Relaxed surfaces of TaGaIr2 (P4/mmm)

Miller indices refer to the conventional cell with roughly a = 4.0 Å, c = 3.7 Å. A slab's termination, or an adsorbate's site, needn't be the most stable one. Unless it was free, the lattice is the bulk crystal's, which may come from another functional.

A (111) slab (4 Ga, 8 Ir and 4 Ta atoms), relaxed in RPBE with the first 8 atoms held:
16
Lattice="5.5404 0 0 2.5003 4.9442 0 0 0 21.7657" pbc="T T F"
Ga 1.52 0.935 9.739
Ir 4.29 0.935 9.739
Ir 2.77 3.407 9.739
Ta 5.54 3.407 9.739
Ta 3.04 1.869 12.027
Ir 5.81 1.869 12.027
Ir 4.29 4.341 12.027
Ga 7.06 4.341 12.027
Ga 3.614 2.222 7.298
Ta 7.522 4.626 7.468
Ir 6.344 2.176 7.62
Ir 4.805 4.679 7.62
Ir 3.776 0.597 14.146
Ir 2.237 3.1 14.146
Ta 1.058 0.651 14.298
Ga 4.966 3.054 14.468

A (111) slab with H added as an adsorbate (4 Ga, 1 H, 8 Ir and 4 Ta atoms), relaxed in RPBE with the first 8 atoms held:
17
Lattice="5.5404 0 0 2.5003 4.9442 0 0 0 21.7657" pbc="T T F"
Ga 3.614 2.222 6.048
Ta 7.522 4.626 6.218
Ir 6.344 2.176 6.37
Ir 4.805 4.679 6.37
Ga 1.52 0.935 8.489
Ir 4.29 0.935 8.489
Ir 2.77 3.407 8.489
Ta 5.54 3.407 8.489
Ga 7.073 4.248 10.732
Ta 2.988 1.689 10.804
Ir 5.821 1.74 10.855
Ir 4.156 4.121 10.932
Ir 3.535 0.415 12.918
Ir 1.95 2.92 12.969
Ta 0.88 0.471 13.105
Ga 4.797 2.791 13.19
H 2.542 3.805 14.297

A (111) slab with H added as an adsorbate (4 Ga, 1 H, 8 Ir and 4 Ta atoms), relaxed in RPBE with the first 8 atoms held:
17
Lattice="5.5404 0 0 2.5003 4.9442 0 0 0 21.7657" pbc="T T F"
Ga 3.614 2.222 6.048
Ta 7.522 4.626 6.218
Ir 6.344 2.176 6.37
Ir 4.805 4.679 6.37
Ga 1.52 0.935 8.489
Ir 4.29 0.935 8.489
Ir 2.77 3.407 8.489
Ta 5.54 3.407 8.489
Ga 7.039 4.328 10.721
Ta 2.946 1.811 10.792
Ir 5.694 1.797 10.879
Ir 4.173 4.27 10.879
Ir 3.532 0.431 12.935
Ir 1.978 2.957 12.935
Ta 0.913 0.561 13.099
Ga 4.693 2.886 13.201
H 7.369 4.531 14.02

A (111) slab with H added as an adsorbate (4 Ga, 1 H, 8 Ir and 4 Ta atoms), relaxed in RPBE with the first 8 atoms held:
17
Lattice="5.5404 0 0 2.5003 4.9442 0 0 0 21.7657" pbc="T T F"
Ga 3.614 2.222 6.048
Ta 7.522 4.626 6.218
Ir 6.344 2.176 6.37
Ir 4.805 4.679 6.37
Ga 1.52 0.935 8.489
Ir 4.29 0.935 8.489
Ir 2.77 3.407 8.489
Ta 5.54 3.407 8.489
Ga 7.11 4.375 10.721
Ta 3.049 1.881 10.84
Ir 5.828 1.855 10.771
Ir 4.295 4.356 10.766
Ir 3.763 0.579 12.888
Ir 2.215 3.12 12.889
Ga 4.958 3.051 13.156
Ta 1.026 0.634 13.27
H 0.999 0.658 15.053

A (111) slab (4 Ga, 8 Ir and 4 Ta atoms), relaxed in RPBE with the first 8 atoms held:
16
Lattice="5.5404 0 0 2.5003 4.9442 0 0 0 21.7657" pbc="T T F"
Ga 3.614 2.222 6.048
Ta 7.522 4.626 6.218
Ir 6.344 2.176 6.37
Ir 4.805 4.679 6.37
Ga 1.52 0.935 8.489
Ir 4.29 0.935 8.489
Ir 2.77 3.407 8.489
Ta 5.54 3.407 8.489
Ga 7.051 4.329 10.715
Ta 2.977 1.825 10.808
Ir 5.749 1.803 10.853
Ir 4.214 4.294 10.854
Ir 3.714 0.533 12.899
Ir 2.162 3.07 12.901
Ta 1.01 0.611 13.097
Ga 4.889 2.994 13.24
